Relaxed crystal structures

Sn7SiO4 (P-4), relaxed in r2SCAN:
{"group": "P-4", "cell": {"a": 4.78, "c": 13.996}, "sites": [["Si", "1a", 0, 0, 0], ["O", "4h", 0.1539, 0.2263, 0.0685], ["Sn", "2g", 0, 0.5, 0.1592], ["Sn", "2f", 0.5, 0.5, 0.2714], ["Sn", "2g", 0.5, 0, 0.3858], ["Sn", "1b", 0, 0, 0.5]]}

Sn7SiO4 (C2), relaxed in r2SCAN:
{"group": "C2", "cell": {"a": 6.749, "b": 6.737, "c": 13.303, "beta": 90.63}, "sites": [["Sn", "2a", 0, 0, 0], ["Sn", "4c", 0.01, 0.4802, 0.2392], ["Sn", "4c", 0.2047, 0.7613, 0.648], ["Sn", "4c", 0.246, 0.7432, 0.12], ["Si", "2b", 0, 0.088, 0.5], ["O", "4c", 0.008, 0.9684, 0.6067], ["O", "4c", 0.1999, 0.2224, 0.4907]]}

Sn5SiO3 (P21), relaxed in r2SCAN:
{"group": "P2_1", "cell": {"a": 4.741, "b": 4.776, "c": 19.896, "beta": 90.58}, "sites": [["Si", "2a", 0.096, 0, 0.96], ["O", "2a", 0.9911, 0.8208, 0.0241], ["O", "2a", 0.9686, 0.9093, 0.8864], ["O", "2a", 0.4328, 0.9672, 0.95], ["Sn", "2a", 0.5629, 0.9159, 0.8572], ["Sn", "2a", 0.5013, 0.4172, 0.7814], ["Sn", "2a", 0.9993, 0.4314, 0.7011], ["Sn", "2a", 1.0067, 0.9315, 0.6208], ["Sn", "2a", 0.5031, 0.9292, 0.5402]]}

Sn5SiO3 (P21), relaxed in PBEsol:
{"group": "P2_1", "cell": {"a": 4.715, "b": 4.768, "c": 19.833, "beta": 90.54}, "sites": [["Si", "2a", 0.0971, 0, 0.9595], ["O", "2a", 0.9903, 0.8235, 0.0247], ["O", "2a", 0.9736, 0.9093, 0.8847], ["O", "2a", 0.4381, 0.9658, 0.9502], ["Sn", "2a", 0.5618, 0.9155, 0.8562], ["Sn", "2a", 0.4988, 0.4168, 0.7803], ["Sn", "2a", 0.9969, 0.4336, 0.7002], ["Sn", "2a", 0.0074, 0.9337, 0.6203], ["Sn", "2a", 0.5041, 0.9301, 0.5399]]}

TiSn5O3 (P21), relaxed in r2SCAN:
{"group": "P2_1", "cell": {"a": 4.689, "b": 4.741, "c": 19.601, "beta": 94.24}, "sites": [["Ti", "2a", 0.217, 0, 0.9769], ["O", "2a", 0.0728, 0.7956, 0.0393], ["O", "2a", 0.5716, 0.7866, 0.9644], ["O", "2a", 0.103, 0.8671, 0.8889], ["Sn", "2a", 0.6797, 0.821, 0.8657], ["Sn", "2a", 0.5762, 0.3217, 0.7896], ["Sn", "2a", 0.0524, 0.3302, 0.7069], ["Sn", "2a", 0.0404, 0.8302, 0.6243], ["Sn", "2a", 0.5146, 0.829, 0.5412]]}

Ti2Sn8O5 (P21), relaxed in r2SCAN:
{"group": "P2_1", "cell": {"a": 4.663, "b": 4.651, "c": 32.604, "beta": 90.27}, "sites": [["Ti", "2a", 0.2166, 0.511, 0.9713], ["Ti", "2a", 0.718, 0.9787, 0.9385], ["O", "2a", 0.9528, 0.1982, 0.9774], ["O", "2a", 0.5294, 0.821, 0.9791], ["O", "2a", 0.0286, 0.7103, 0.9333], ["O", "2a", 0.4779, 0.3393, 0.9315], ["O", "2a", 0.5757, 0.8937, 0.8859], ["Sn", "2a", 0.4871, 0.4797, 0.8727], ["Sn", "2a", -0.013, 0.3969, 0.8259], ["Sn", "2a", 0.0136, 0.8986, 0.7761], ["Sn", "2a", 0.5119, 0.913, 0.7259], ["Sn", "2a", 0.5056, 0.4129, 0.6757], ["Sn", "2a", 0.004, 0.4105, 0.6255], ["Sn", "2a", 0.0028, 0.9105, 0.5753], ["Sn", "2a", 0.5011, 0.911, 0.5251]]}

Hf2SnO2 (I4/mmm), relaxed in r2SCAN:
{"group": "I4/mmm", "cell": {"a": 3.631, "c": 11.765}, "sites": [["Sn", "2a", 0, 0, 0], ["Hf", "4e", 0, 0, 0.3488], ["O", "4d", 0, 0.5, 0.25]]}

Zr2SnO2 (I4/mmm), relaxed in r2SCAN:
{"group": "I4/mmm", "cell": {"a": 3.655, "c": 11.96}, "sites": [["Sn", "2a", 0, 0, 0], ["Zr", "4e", 0, 0, 0.3475], ["O", "4d", 0, 0.5, 0.25]]}

Ti2Sn6Ge2O5 (P21), relaxed in r2SCAN:
{"group": "P2_1", "cell": {"a": 4.583, "b": 4.548, "c": 31.63, "beta": 90.28}, "sites": [["Ti", "2a", 0.2209, 0.511, 0.9704], ["Ti", "2a", 0.7194, 0.9763, 0.9357], ["O", "2a", 0.955, 0.1963, 0.9766], ["O", "2a", 0.5278, 0.8246, 0.9787], ["O", "2a", 0.0327, 0.7095, 0.9298], ["O", "2a", 0.4853, 0.3454, 0.9284], ["O", "2a", 0.5745, 0.8997, 0.8807], ["Sn", "2a", 0.482, 0.4739, 0.8669], ["Sn", "2a", 0.9817, 0.3992, 0.817], ["Ge", "2a", 0.0127, 0.9015, 0.7708], ["Sn", "2a", 0.5111, 0.9122, 0.7245], ["Sn", "2a", 0.5047, 0.4122, 0.6717], ["Sn", "2a", 0.003, 0.4105, 0.6193], ["Ge", "2a", 0.0024, 0.9105, 0.5726], ["Sn", "2a", 0.5008, 0.9108, 0.5265]]}

Sn5VO3 (P21), relaxed in r2SCAN:
{"group": "P2_1", "cell": {"a": 4.626, "b": 4.731, "c": 19.706, "beta": 94.55}, "sites": [["V", "2a", 0.2201, 0, 0.9795], ["O", "2a", 0.0845, 0.7906, 0.0371], ["O", "2a", 0.5762, 0.7923, 0.9658], ["O", "2a", 0.117, 0.8934, 0.891], ["Sn", "2a", 0.6779, 0.8547, 0.8675], ["Sn", "2a", 0.5876, 0.355, 0.7903], ["Sn", "2a", 0.0605, 0.3574, 0.7067], ["Sn", "2a", 0.044, 0.8574, 0.6249], ["Sn", "2a", 0.5155, 0.8566, 0.5409]]}

Ti3Sn11O7 (P21), relaxed in r2SCAN:
{"group": "P2_1", "cell": {"a": 4.642, "b": 4.647, "c": 45.483, "beta": 91.66}, "sites": [["Ti", "2a", 0.7511, 0.7728, 0.9873], ["Ti", "2a", 0.2267, 0.2306, 0.9475], ["Ti", "2a", 0.6867, 0.735, 0.9229], ["O", "2a", 0.4336, 0.0608, 0.9833], ["O", "2a", 0.0505, 0.463, 0.9837], ["O", "2a", 0.9213, 0.9606, 0.951], ["O", "2a", 0.5408, 0.5451, 0.9526], ["O", "2a", 0.4221, 0.0466, 0.9197], ["O", "2a", 0.0483, 0.4925, 0.9185], ["O", "2a", 0.5929, 0.5894, 0.8855], ["Sn", "2a", 0.1756, 0.4937, 0.8763], ["Sn", "2a", 0.0832, 0.9953, 0.8425], ["Sn", "2a", 0.5748, 0.029, 0.8068], ["Sn", "2a", 0.5792, 0.5289, 0.7706], ["Sn", "2a", 0.0689, 0.5235, 0.7346], ["Sn", "2a", 0.0561, 0.0235, 0.6985], ["Sn", "2a", 0.5458, 0.0241, 0.6624], ["Sn", "2a", 0.536, 0.5241, 0.6263], ["Sn", "2a", 0.0258, 0.5239, 0.5902], ["Sn", "2a", 0.0154, 0.0239, 0.5541], ["Sn", "2a", 0.5051, 0.0239, 0.5181]]}

Ti3Sn11O7 (P1), relaxed in r2SCAN:
{"group": "P1", "cell": {"a": 4.641, "b": 4.643, "c": 68.366, "alpha": 91.1, "beta": 88.61, "gamma": 89.72}, "sites": [["Ti", "1a", 0.01, 0.01, 0], ["Ti", "1a", 0.5395, 0.4929, 0.9781], ["Ti", "1a", 0.0539, 0.9787, 0.9578], ["Ti", "1a", 0.5269, 0.4524, 0.9338], ["Ti", "1a", 0.9925, 0.9553, 0.9159], ["Ti", "1a", 0.4911, 0.5381, 0.022], ["Ti", "1a", 0.9753, 0.0511, 0.0422], ["Ti", "1a", 0.4469, 0.5223, 0.0662], ["Ti", "1a", 0.9483, 0.9867, 0.0841], ["O", "1a", 0.7038, 0.3132, -0.0001], ["O", "1a", 0.3126, 0.7041, 0.0001], ["O", "1a", 0.8247, 0.8041, 0.9785], ["O", "1a", 0.2109, 0.1954, 0.9786], ["O", "1a", 0.7119, 0.294, 0.9567], ["O", "1a", 0.3301, 0.6896, 0.957], ["O", "1a", 0.2173, 0.1825, 0.9351], ["O", "1a", 0.8364, 0.774, 0.9362], ["O", "1a", 0.7353, 0.2697, 0.9144], ["O", "1a", 0.358, 0.7107, 0.9138], ["O", "1a", 0.9171, 0.7948, 0.8915], ["O", "1a", 0.8019, 0.8237, 0.0215], ["O", "1a", 0.1936, 0.2095, 0.0214], ["O", "1a", 0.2901, 0.709, 0.0433], ["O", "1a", 0.6861, 0.3275, 0.043], ["O", "1a", 0.1772, 0.2128, 0.0649], ["O", "1a", 0.7685, 0.8322, 0.0638], ["O", "1a", 0.2625, 0.7292, 0.0856], ["O", "1a", 0.7037, 0.352, 0.0862], ["O", "1a", 0.7859, 0.9094, 0.1085], ["O", "1a", 0.583, 0.4957, 0.4786], ["Sn", "1a", 0.673, 0.4976, 0.1141], ["Sn", "1a", 0.1674, 0.4211, 0.1368], ["Sn", "1a", 0.2036, 0.9292, 0.1605], ["Sn", "1a", 0.6948, 0.95, 0.1846], ["Sn", "1a", 0.6791, 0.4567, 0.2085], ["Sn", "1a", 0.1705, 0.4613, 0.2326], ["Sn", "1a", 0.163, 0.9681, 0.2566], ["Sn", "1a", 0.6544, 0.9753, 0.2806], ["Sn", "1a", 0.6455, 0.4821, 0.3046], ["Sn", "1a", 0.1369, 0.4886, 0.3287], ["Sn", "1a", 0.1283, 0.9953, 0.3527], ["Sn", "1a", 0.6197, 0.0037, 0.3767], ["Sn", "1a", 0.611, 0.5105, 0.4007], ["Sn", "1a", 0.1025, 0.5069, 0.4247], ["Sn", "1a", 0.094, 0.0119, 0.4485], ["Sn", "1a", 0.5855, 0.076, 0.4716], ["Sn", "1a", 0.5731, 0.7161, 0.5043], ["Sn", "1a", 0.0655, 0.61, 0.5271], ["Sn", "1a", 0.0569, 0.1163, 0.5513], ["Sn", "1a", 0.5483, 0.1388, 0.5753], ["Sn", "1a", 0.5395, 0.6451, 0.5993], ["Sn", "1a", 0.0309, 0.6486, 0.6233], ["Sn", "1a", 0.0222, 0.1553, 0.6474], ["Sn", "1a", 0.5136, 0.1624, 0.6714], ["Sn", "1a", 0.505, 0.6691, 0.6954], ["Sn", "1a", 0.9963, 0.676, 0.7194], ["Sn", "1a", 0.9872, 0.1828, 0.7434], ["Sn", "1a", 0.4785, 0.1886, 0.7675], ["Sn", "1a", 0.4722, 0.6954, 0.7915], ["Sn", "1a", 0.9636, 0.7089, 0.8155], ["Sn", "1a", 0.9408, 0.2159, 0.8395], ["Sn", "1a", 0.4309, 0.1781, 0.8632], ["Sn", "1a", 0.5056, 0.682, 0.8859]]}

Ti3Sn11O7 (C2/m), relaxed in r2SCAN:
{"group": "C2/m", "cell": {"a": 111.58, "b": 3.839, "c": 3.86, "beta": 88.09}, "sites": [["Ti", "4i", 0.0104, 0, 0.2443], ["Ti", "4i", 0.5314, 0, 0.206], ["Ti", "4i", 0.5523, 0, 0.6729], ["O", "4i", 0.9929, 0, 0.2575], ["O", "4i", 0.0281, 0, 0.2192], ["O", "4i", 0.5138, 0, 0.2352], ["O", "4i", 0.5492, 0, 0.2028], ["O", "4i", 0.5346, 0, 0.713], ["O", "4i", 0.5701, 0, 0.6776], ["O", "4i", 0.0553, 0, 0.7278], ["Sn", "4i", 0.0729, 0, 0.9228], ["Sn", "4i", 0.6001, 0, 0.4045], ["Sn", "4i", 0.1134, 0, 0.8911], ["Sn", "4i", 0.629, 0, 0.3771], ["Sn", "4i", 0.1446, 0, 0.859], ["Sn", "4i", 0.6626, 0, 0.3409], ["Sn", "4i", 0.1778, 0, 0.8264], ["Sn", "4i", 0.6933, 0, 0.3085], ["Sn", "4i", 0.2101, 0, 0.7915], ["Sn", "4i", 0.7261, 0, 0.2756], ["Sn", "4i", 0.242, 0, 0.7578]]}
